Relaxed point defects in MgSnCu2Se4 (I-42m)

Each is one defect in a periodic cell, named by the atoms that it adds and removes. Nearby atoms may have rearranged, and its site needn't be the most stable one. Unless it was free, the lattice is the bulk crystal's, which may come from another functional.

Sn in place of one Cu atom (Cu11Mg6Se24Sn7, charge +1), loosely relaxed in r2SCAN:
48
Lattice="2.9003 -8.701 -5.7112 2.9003 8.701 -5.7112 8.701 -2.9003 5.7112" pbc="T T T"
Cu 5.78 -2.903 -8.586
Sn 5.761 2.881 -8.611
Cu 8.708 -0.072 -8.491
Se 4.348 -4.37 -7.315
Se 7.221 -1.475 -7.27
Se 4.116 1.214 -7.017
Sn 5.876 -5.793 -5.817
Mg 8.712 -2.902 -5.706
Sn 5.839 -0.081 -5.605
Mg 2.839 2.922 -5.567
Mg 8.777 2.88 -5.573
Sn 5.812 5.866 -5.614
Se 4.557 -7.503 -4.416
Se 7.237 -4.367 -4.167
Se 13.072 -4.342 -4.179
Se 10.155 -1.409 -4.154
Se 4.334 -1.523 -4.112
Se 7.261 1.434 -4.105
Se 4.386 4.366 -4.108
Cu 11.554 -2.949 -2.954
Cu 8.653 -5.832 -2.88
Cu 5.899 -2.854 -2.88
Cu 2.929 -0.006 -2.864
Cu 5.841 2.914 -2.859
Cu 8.728 0.019 -2.83
Cu 11.519 2.939 -2.752
Cu 8.692 5.816 -2.824
Se 10.075 -4.339 -1.65
Se 10.132 -10.104 -1.58
Se 7.155 -7.212 -1.599
Se 1.524 -1.521 -1.617
Se 4.405 1.437 -1.628
Se 7.262 4.356 -1.559
Se 7.297 -1.423 -1.549
Se 10.161 1.434 -1.508
Se 4.573 -4.186 -1.346
Sn 8.617 -8.683 -0.088
Mg 11.624 -5.709 -0.146
Sn 8.709 -2.906 0.01
Mg 5.81 0 -0.011
Sn 8.682 2.9 0.015
Se 9.908 -6.968 1.315
Se 7.262 -4.291 1.636
Se 10.113 -1.482 1.638
Se 4.393 -1.421 1.616
Se 7.233 1.46 1.568
Cu 8.679 0.019 2.831
Mg 8.665 -2.99 5.545
